Relaxed surfaces of ScHgAl (F-43m)

Miller indices refer to the conventional cell with roughly a = 6.4 Å. A slab's termination, or an adsorbate's site, needn't be the most stable one. Unless it was free, the lattice is the bulk crystal's, which may come from another functional.

A (111) slab (4 Al, 4 Hg and 4 Sc atoms), relaxed in r2SCAN with the first 6 atoms held:
12
Lattice="4.5354 0 0 -2.2677 3.9278 0 0 0 27.861" pbc="T T F"
Al 2.268 1.309 11.153
Hg 0 0 12.079
Sc 0 2.619 13.005
Al 0 0 14.856
Hg 0 2.619 15.782
Sc 2.268 1.309 16.708
Al 0 2.619 7.845
Hg 2.268 1.309 8.288
Sc 0 0 9.281
Al 0 2.619 18.55
Hg 2.268 1.309 19.552
Sc 0 0 20.255

A (100) slab (10 Al, 10 Hg and 10 Sc atoms), relaxed in r2SCAN:
30
Lattice="6.414 0 0 0 6.414 0 0 0 30.9351" pbc="T T F"
Hg 1.604 4.811 7.986
Sc 6.065 0.349 9.02
Sc 3.556 2.858 9.02
Al 3.239 0.033 9.091
Al 6.382 3.174 9.091
Hg 1.604 1.604 10.655
Hg 4.811 4.811 10.655
Sc 3.216 0.01 12.267
Al 6.408 0.006 12.253
Al 3.214 3.201 12.253
Sc 6.405 3.197 12.267
Hg 4.811 1.604 13.879
Hg 1.604 4.811 13.851
Sc 0.011 0 15.468
Al 3.211 0 15.468
Sc 3.196 3.207 15.468
Al 6.41 3.207 15.468
Hg 1.604 1.604 17.085
Hg 4.811 4.811 17.056
Al 3.214 3.213 18.682
Sc 6.405 3.217 18.669
Sc 3.216 6.404 18.669
Al 6.408 6.408 18.682
Hg 4.811 1.604 20.28
Hg 1.604 4.811 20.28
Al 6.382 3.24 21.845
Al 3.239 6.382 21.845
Sc 3.556 3.556 21.915
Sc 6.065 6.066 21.915
Hg 1.604 1.604 22.949

A (331) slab (20 Al, 20 Hg and 20 Sc atoms), relaxed in r2SCAN with the first 26 atoms held:
60
Lattice="4.5354 0 0 0 19.7694 0 0 0 29.6148" pbc="T T F"
Al 0 4.162 11.864
Al 2.268 14.047 11.864
Hg 2.268 2.601 12.232
Hg 0 12.486 12.232
Sc 0 1.04 12.6
Sc 2.268 10.925 12.6
Al 2.268 7.804 13.336
Al 0 17.688 13.336
Hg 0 6.243 13.704
Hg 2.268 16.128 13.704
Sc 2.268 4.682 14.072
Sc 0 14.567 14.072
Al 2.268 1.561 14.807
Al 0 11.445 14.807
Hg 0 0 15.175
Hg 2.268 9.885 15.175
Sc 0 8.324 15.543
Sc 2.268 18.209 15.543
Al 0 5.202 16.279
Al 2.268 15.087 16.279
Hg 2.268 3.642 16.647
Hg 0 13.526 16.647
Sc 0 2.081 17.015
Sc 2.268 11.966 17.015
Al 2.268 8.844 17.75
Al 0 18.729 17.75
Hg 2.268 1.571 7.829
Hg 0 13.031 7.785
Al 0 2.954 7.869
Sc 0 19.735 8.091
Hg 2.268 15.335 8.523
Al 0 16.911 8.658
Hg 0 5.294 9.257
Al 2.268 6.663 9.273
Sc 2.268 12.117 9.545
Sc 2.268 3.693 9.665
Sc 0 14.526 10.13
Al 2.268 0.489 10.37
Al 0 10.46 10.35
Hg 2.268 9.016 10.523
Hg 0 18.728 10.766
Sc 2.268 17.05 10.984
Sc 0 7.414 11.133
Hg 0 7.242 18.052
Hg 2.268 17.147 18.11
Sc 2.268 5.631 18.594
Sc 0 15.472 18.628
Al 2.268 2.635 19.2
Al 0 12.491 19.168
Hg 0 1.078 19.667
Hg 2.268 10.993 19.719
Sc 0 9.415 19.838
Sc 2.268 19.338 19.97
Sc 2.268 13.723 20.577
Al 0 6.514 20.761
Al 2.268 7.93 20.776
Al 2.268 16.613 20.836
Sc 0 3.445 21.086
Hg 0 15.48 21.472
Hg 2.268 4.996 21.57

A (211) slab (10 Al, 10 Hg and 10 Sc atoms), relaxed in r2SCAN with the first 9 atoms held:
30
Lattice="4.5354 0 0 0 11.1094 0 0 0 27.9926" pbc="T T F"
Hg 0 0.926 12.687
Sc 0 3.703 12.687
Al 0 9.258 12.687
Sc 2.268 0 13.996
Al 2.268 5.555 13.996
Hg 2.268 8.332 13.996
Al 0 1.852 15.306
Hg 0 4.629 15.306
Sc 0 7.406 15.306
Al 0 2.42 8.19
Sc 2.268 4.092 8.688
Hg 2.268 1.161 8.766
Al 2.268 9.53 9.058
Hg 0 8.317 9.864
Sc 0 0.024 10.058
Al 0 5.555 10.096
Sc 2.268 7.429 11.319
Al 2.268 1.909 11.418
Hg 2.268 4.659 11.417
Hg 2.268 0.909 16.556
Sc 2.268 3.727 16.636
Al 2.268 9.272 16.629
Sc 0 0.126 17.986
Al 0 5.581 17.963
Hg 0 8.418 17.97
Al 2.268 1.803 19.117
Sc 2.268 7.406 19.132
Hg 2.268 4.672 19.343
Sc 0 3.257 20.052
Hg 0 0.366 20.787

A (211) slab (10 Al, 10 Hg and 10 Sc atoms), relaxed in r2SCAN with the first 9 atoms held:
30
Lattice="4.5354 0 0 0 11.1094 0 0 0 27.9926" pbc="T T F"
Hg 0 0.926 12.687
Sc 0 3.703 12.687
Al 0 9.258 12.687
Sc 2.268 0 13.996
Al 2.268 5.555 13.996
Hg 2.268 8.332 13.996
Al 0 1.852 15.306
Hg 0 4.629 15.306
Sc 0 7.406 15.306
Al 0 2.416 8.189
Sc 2.268 4.09 8.689
Hg 2.268 1.156 8.766
Al 2.268 9.528 9.054
Hg 0 8.318 9.862
Sc 0 0.023 10.057
Al 0 5.558 10.096
Sc 2.268 7.43 11.318
Al 2.268 1.91 11.415
Hg 2.268 4.66 11.417
Hg 2.268 0.91 16.561
Sc 2.268 3.728 16.626
Al 2.268 9.277 16.632
Sc 0 0.126 18.03
Al 0 5.577 17.968
Hg 0 8.417 17.974
Al 2.268 1.817 19.099
Sc 2.268 7.403 19.132
Hg 2.268 4.664 19.335
Sc 0 3.246 20.074
Hg 0 0.351 20.87
